Relaxed structures from a DFT study of one H2 molecule in amorphous Si2N2O

They can include metastable forms, forms that only their symmetry keeps from distorting, and reference structures, such as a clean host or a free molecule. Many lattices were held, and may come from another functional. Learned potentials proposed many of the starting structures, and made any amorphous part.

A cell of the film with one added H2 (2 H, 44 N, 22 O and 44 Si atoms), relaxed in r2SCAN+rVV10:
112
Lattice="11.3373 0.2535 -0.1666 0.2492 10.9846 -0.1479 -0.1631 -0.1485 10.6137" pbc="T T T"
Si 9.526 6.455 0.126
N 3.46 2.356 0.226
N 6.636 4.783 0.235
O 6.679 9.111 0.238
N 10.927 9.722 0.291
N 3.699 10.658 0.266
Si 7.121 1.481 0.365
Si 10.757 4.408 0.365
Si 0.156 1.802 0.726
N 8.397 0.337 0.873
N 11.043 5.96 0.942
N 4.205 8.13 0.964
O 8.654 6.874 1.4
N 1.01 0.597 1.469
Si 3.007 5.116 1.493
Si 5.722 8.811 1.515
N 10.749 3.194 1.585
N 6.399 2.297 1.683
Si 6.172 4.107 1.655
Si 0.597 10.007 1.665
Si 2.587 0.037 1.794
Si 3.516 2.779 1.917
N 2.047 3.707 2.086
N 4.457 4.252 2.051
N 2.219 6.491 2.228
N 2.144 9.454 2.191
Si 3.088 7.984 2.312
O 6.426 7.635 2.375
Si 8.931 10.859 2.366
Si 0.498 6.198 2.547
N 3.487 1.234 2.675
Si 8.017 7.612 2.65
N 5.659 10.018 2.754
Si 0.587 3.396 2.95
O 11.261 7.893 2.903
N 8.776 9.181 2.872
N 10.792 10.677 2.891
Si 6.932 2.336 3.317
N 7.095 4.082 3.29
Si 4.698 0.49 3.609
N 8.216 1.144 3.558
Si 10.339 9.04 3.568
N 0.133 4.89 3.692
O 4.036 7.96 3.675
O 0.633 2.026 3.835
N 8.183 6.737 4.084
Si 5.103 9.099 4.209
Si -0.039 0.632 4.331
N 5.659 1.691 4.335
Si 7.706 5.094 4.547
N 4.165 10.482 4.61
O 1.415 10.732 4.768
H 3.646 4.542 5.011
Si 10.774 5.098 5.126
O 10.461 9.04 5.155
Si 8.499 1.22 5.29
H 2.966 4.541 5.323
N 10.215 1.372 5.391
N 6.35 8.676 5.397
N 9.142 4.602 5.46
Si 7.437 7.325 5.534
Si 2.825 10.897 5.525
O 11.058 6.559 5.746
N 7.609 2.642 5.83
N 6.672 5.787 5.867
Si 6.18 1.683 6.001
O 0.306 3.617 5.999
N 7.339 0.272 6.149
O 2.738 1.48 6.137
Si 10.962 2.532 6.435
Si 10.399 7.915 6.377
Si 6.796 9.897 6.62
N 8.693 7.737 6.697
O 2.846 9.834 6.772
Si 8.457 3.728 6.867
O 5.37 10.634 6.909
O 5.07 2.338 6.991
Si 3.5 2.085 7.464
N 9.799 2.992 7.629
Si 6.299 5.519 7.553
O 0.54 1.505 7.744
N 11.331 8.334 7.714
Si 4.049 10.239 7.778
O 4.737 5.357 8.007
N 7.375 4.295 8.075
O 2.262 6.25 8.066
N 7.253 9.388 8.208
N 2.833 3.447 8.275
Si 8.033 7.85 8.307
O 6.757 6.85 8.368
N 3.416 0.789 8.583
Si 3.279 5.103 8.645
Si 1.331 7.414 8.706
Si 10.839 2.266 8.754
O 9.671 9.951 8.815
N 4.671 9.192 8.953
O 2.275 8.597 9.319
Si 10.571 8.552 9.379
N 9.178 7.506 9.532
Si 6.202 9.792 9.476
Si 7.596 4.004 9.81
Si 2.309 3.269 9.918
N 10.315 1.254 9.983
O 7.705 2.352 9.954
O 0.443 7.173 10.042
N 5.736 0.465 10.129
N 0.517 2.952 10.117
Si 4.018 0.821 10.167
N 9.184 4.671 10.153
Si 3.553 8.939 10.213
Si 9.745 10.785 10.186
N 2.776 4.888 10.348

A cell of the film with one added H2 (2 H, 44 N, 22 O and 44 Si atoms), relaxed in r2SCAN+rVV10:
112
Lattice="11.3373 0.2535 -0.1666 0.2492 10.9846 -0.1479 -0.1631 -0.1485 10.6137" pbc="T T T"
Si 9.534 6.458 0.166
N 3.468 2.358 0.264
N 6.644 4.786 0.275
O 6.688 9.114 0.278
N 10.935 9.723 0.331
N 3.707 10.659 0.306
Si 7.129 1.484 0.404
Si 10.765 4.41 0.406
Si 0.163 1.804 0.767
N 8.405 0.339 0.913
N 11.05 5.963 0.984
N 4.214 8.132 1.004
O 8.66 6.877 1.438
N 1.018 0.6 1.509
Si 3.015 5.118 1.53
N 10.757 3.197 1.626
Si 5.73 8.813 1.555
N 6.408 2.3 1.721
Si 6.18 4.109 1.694
Si 0.605 10.009 1.705
Si 2.595 0.039 1.834
Si 3.523 2.781 1.954
N 2.054 3.709 2.122
N 4.465 4.254 2.088
N 2.152 9.456 2.231
N 2.227 6.493 2.265
O 6.434 7.638 2.416
Si 3.096 7.986 2.351
Si 8.939 10.861 2.405
Si 0.507 6.2 2.588
N 3.494 1.237 2.714
Si 8.025 7.614 2.69
N 5.666 10.02 2.794
O 11.271 7.895 2.945
N 8.785 9.183 2.911
N 10.8 10.679 2.93
Si 0.597 3.398 2.99
N 7.102 4.085 3.329
Si 6.94 2.338 3.356
Si 4.705 0.492 3.648
N 8.224 1.146 3.598
Si 10.348 9.042 3.609
N 0.144 4.892 3.734
O 4.043 7.961 3.715
O 0.643 2.028 3.876
N 8.192 6.739 4.124
Si 5.111 9.1 4.248
Si -0.03 0.634 4.371
N 5.667 1.693 4.375
Si 7.715 5.096 4.586
N 4.172 10.484 4.65
O 1.422 10.731 4.807
H 3.615 4.435 5.027
Si 10.783 5.099 5.167
O 10.468 9.042 5.195
Si 8.506 1.223 5.329
H 2.944 4.259 5.309
N 10.223 1.375 5.43
N 6.359 8.678 5.435
N 9.15 4.603 5.499
Si 7.445 7.327 5.573
Si 2.831 10.896 5.565
O 11.065 6.561 5.788
N 7.616 2.644 5.869
N 6.679 5.789 5.905
Si 6.188 1.685 6.04
O 0.314 3.619 6.042
N 7.346 0.275 6.19
O 2.742 1.478 6.178
Si 10.406 7.917 6.418
Si 10.97 2.533 6.476
N 8.7 7.739 6.737
Si 6.804 9.899 6.659
O 2.855 9.833 6.812
Si 8.465 3.73 6.906
O 5.377 10.636 6.948
O 5.076 2.339 7.029
Si 3.507 2.085 7.504
Si 6.306 5.521 7.591
N 9.806 2.994 7.67
O 0.546 1.506 7.786
N 11.338 8.336 7.754
Si 4.057 10.24 7.818
O 4.744 5.357 8.043
N 7.383 4.298 8.114
O 2.269 6.252 8.104
N 7.261 9.39 8.248
N 2.84 3.448 8.313
Si 8.04 7.851 8.346
O 6.763 6.853 8.405
N 3.423 0.79 8.623
Si 3.286 5.104 8.682
Si 1.338 7.415 8.746
Si 10.845 2.268 8.795
O 9.678 9.953 8.855
N 4.679 9.193 8.993
O 2.282 8.597 9.361
Si 10.579 8.554 9.418
Si 6.21 9.793 9.516
N 9.185 7.508 9.572
Si 7.604 4.006 9.85
N 10.322 1.257 10.024
O 7.712 2.354 9.993
Si 2.316 3.271 9.956
O 0.449 7.173 10.081
N 5.745 0.467 10.168
Si 4.026 0.823 10.207
N 0.524 2.954 10.158
N 9.192 4.673 10.193
Si 9.753 10.787 10.226
Si 3.561 8.94 10.253
N 2.783 4.889 10.385

A cell of the film with one added H2 (2 H, 44 N, 22 O and 44 Si atoms), relaxed in r2SCAN+rVV10:
112
Lattice="11.3373 0.2535 -0.1666 0.2492 10.9846 -0.1479 -0.1631 -0.1485 10.6137" pbc="T T T"
Si 9.501 6.417 0.069
N 3.439 2.332 0.178
N 6.637 4.719 0.189
O 6.642 9.08 0.202
N 10.903 9.684 0.239
N 3.66 10.645 0.227
Si 7.097 1.44 0.315
Si 10.738 4.375 0.312
Si 0.126 1.769 0.676
N 8.374 0.299 0.824
N 11.013 5.927 0.897
N 4.159 8.155 0.966
O 8.611 6.835 1.332
N 0.976 0.568 1.426
Si 2.984 5.091 1.441
N 10.726 3.165 1.535
Si 5.69 8.796 1.489
N 6.376 2.253 1.636
Si 6.156 4.058 1.612
Si 0.565 9.977 1.618
Si 2.802 10.998 1.612
Si 3.494 2.752 1.867
N 2.026 3.68 2.04
N 4.44 4.225 1.996
N 2.195 6.465 2.182
N 2.104 9.436 2.167
O 6.395 7.605 2.329
Si 3.051 7.969 2.293
Si 8.905 10.821 2.316
Si 0.475 6.164 2.498
N 3.459 1.211 2.636
Si 7.99 7.576 2.59
N 5.644 9.996 2.728
N 8.752 9.143 2.815
N 10.761 10.643 2.843
Si 0.565 3.363 2.9
O 11.235 7.859 2.854
N 7.085 4.041 3.231
Si 6.913 2.295 3.271
N 8.19 1.1 3.513
Si 10.312 9.003 3.518
Si 4.67 0.465 3.571
N 0.114 4.857 3.644
O 4.001 7.936 3.655
O 0.605 1.993 3.785
N 8.174 6.703 4.022
Si 11.271 0.851 4.114
Si 5.077 9.072 4.177
N 5.636 1.664 4.292
Si 7.699 5.058 4.482
N 4.139 10.457 4.574
O 1.387 10.702 4.724
Si 10.761 5.061 5.079
O 10.44 9.005 5.104
Si 8.474 1.179 5.244
N 10.19 1.335 5.343
N 9.129 4.562 5.401
N 6.329 8.638 5.353
Si 7.422 7.289 5.473
Si 2.795 10.868 5.485
O 11.04 6.522 5.701
N 7.59 2.604 5.776
N 6.663 5.744 5.787
Si 6.159 1.652 5.955
O 0.29 3.579 5.951
N 7.309 0.237 6.109
O 2.709 1.451 6.092
Si 10.381 7.881 6.328
Si 10.944 2.494 6.385
N 8.674 7.704 6.64
Si 6.768 9.858 6.579
O 2.814 9.804 6.732
Si 8.443 3.69 6.807
O 5.046 2.297 6.946
O 5.34 10.588 6.871
Si 3.474 2.052 7.42
Si 6.275 5.462 7.459
N 9.781 2.957 7.577
O 0.517 1.464 7.696
N 11.313 8.301 7.665
Si 4.017 10.204 7.74
O 4.703 5.253 7.842
N 7.357 4.253 8.013
O 2.268 6.238 8.026
N 2.805 3.414 8.226
Si 8.003 7.804 8.245
N 7.22 9.341 8.167
O 6.729 6.799 8.268
N 3.388 0.757 8.539
Si 3.274 5.07 8.586
Si 10.817 2.229 8.703
Si 1.312 7.382 8.665
O 9.642 9.913 8.763
N 4.632 9.16 8.923
Si 10.543 8.513 9.324
O 2.234 8.572 9.3
Si 6.169 9.752 9.435
N 9.147 7.465 9.473
Si 7.589 3.953 9.745
N 10.289 1.219 9.932
O 7.684 2.303 9.896
Si 2.283 3.239 9.867
H 4.845 6.613 9.88
O 0.408 7.125 9.987
N 5.708 0.429 10.081
Si 3.991 0.794 10.123
N 0.492 2.917 10.068
N 9.168 4.632 10.092
Si 9.721 10.747 10.134
H 5.263 6.068 10.186
Si 3.513 8.924 10.189
N 2.747 4.854 10.294
